Relaxed point defects in Gd2Si2O7 (P21/c)

Each is one defect in a periodic cell, named by the atoms that it adds and removes. Nearby atoms may have rearranged, and its site needn't be the most stable one. Unless it was free, the lattice is the bulk crystal's, which may come from another functional.

One interstitial Mg atom (Gd16MgO56Si16, net moment 0.1 μB), relaxed in r2SCAN with the lattice free:
89
Lattice="6.648 6.6993 -0.0162 6.6212 -6.673 -0.0092 17.174 0.0405 -12.0963" pbc="T T T"
O 21.003 1.467 -11.734
O 27.635 1.51 -11.68
O 22.572 6.008 -11.654
O 25.085 -3.358 -11.561
O 25.116 3.35 -11.552
O 22.58 -0.674 -11.547
Si 26.119 -2.155 -11.173
Si 19.454 -2.113 -11.084
Si 22.002 -6.149 -10.757
Si 21.998 0.586 -10.743
Gd 23.064 4.092 -10.497
Gd 23.074 -2.595 -10.448
O 18.504 -1.053 -10.318
O 25.273 -1.088 -10.29
Gd 18.881 1.203 -10.313
Gd 25.531 1.298 -10.274
O 20.705 3.947 -10.262
O 20.699 -2.644 -10.215
O 16.522 1.498 -10.093
O 23.16 1.543 -10.091
O 14.468 0.027 -9.501
O 21.016 0.217 -9.499
O 18.149 -3.213 -8.784
O 18.038 3.515 -8.624
Gd 19.962 4.908 -8.233
O 22.532 -1.816 -8.11
O 18.452 -6.147 -8.02
Gd 20.211 -2.095 -7.955
O 18.439 0.821 -8.008
O 15.866 -2.032 -7.942
O 13.918 2.246 -7.915
Gd 22.651 0.632 -7.758
Gd 16.039 0.769 -7.723
Si 17.234 -2.839 -7.536
O 20.692 2.4 -7.479
Si 17.054 3.901 -7.4
Si 13.008 1.183 -7.114
Si 19.612 1.268 -7.008
O 16.769 -4.159 -6.724
O 14.012 -0.042 -6.684
O 18.109 -1.821 -6.571
O 20.544 -0.035 -6.65
O 16.461 2.669 -6.572
O 11.321 -1.819 -6.423
Mg 15.21 -3.316 -6.074
O 12.481 1.853 -5.702
O 18.963 1.881 -5.58
O 13.989 4.063 -5.57
O 16.527 0.093 -5.501
O 13.655 -2.481 -5.409
O 9.79 0.076 -5.442
Si 17.459 -1.209 -5.142
Si 10.793 -1.149 -5.011
O 16.38 -2.343 -4.674
Si 13.396 2.832 -4.742
Si 13.19 -3.801 -4.597
Gd 7.764 -0.735 -4.403
Gd 14.419 -0.572 -4.392
O 14.554 -4.61 -4.185
O 9.883 -2.212 -4.211
Gd 16.86 2.155 -4.197
O 11.973 -0.494 -4.115
O 12.011 5.913 -4.134
O 14.538 1.876 -4.04
Gd 10.483 1.836 -3.912
O 12.412 3.22 -3.518
O 12.273 -3.426 -3.351
O 16.055 -0.158 -2.652
O 9.335 0.006 -2.624
O 13.911 -1.483 -2.06
O 7.28 -1.464 -2.033
O 9.725 -3.996 -1.919
Gd 11.54 -1.239 -1.877
O 11.799 1.148 -1.862
O 9.745 2.787 -1.879
Gd 4.921 -1.17 -1.812
O 5.299 1.087 -1.807
Gd 7.349 -4.045 -1.686
Gd 7.386 2.641 -1.645
Si 8.423 -0.49 -1.379
Si 8.453 6.147 -1.398
Si 4.348 2.147 -1.042
Si 10.953 2.215 -0.979
O 7.844 -5.965 -0.588
O 5.339 -3.282 -0.573
O 5.334 3.383 -0.59
O 9.436 -1.45 -0.472
O 7.879 0.725 -0.488
O 2.8 -1.433 -0.391
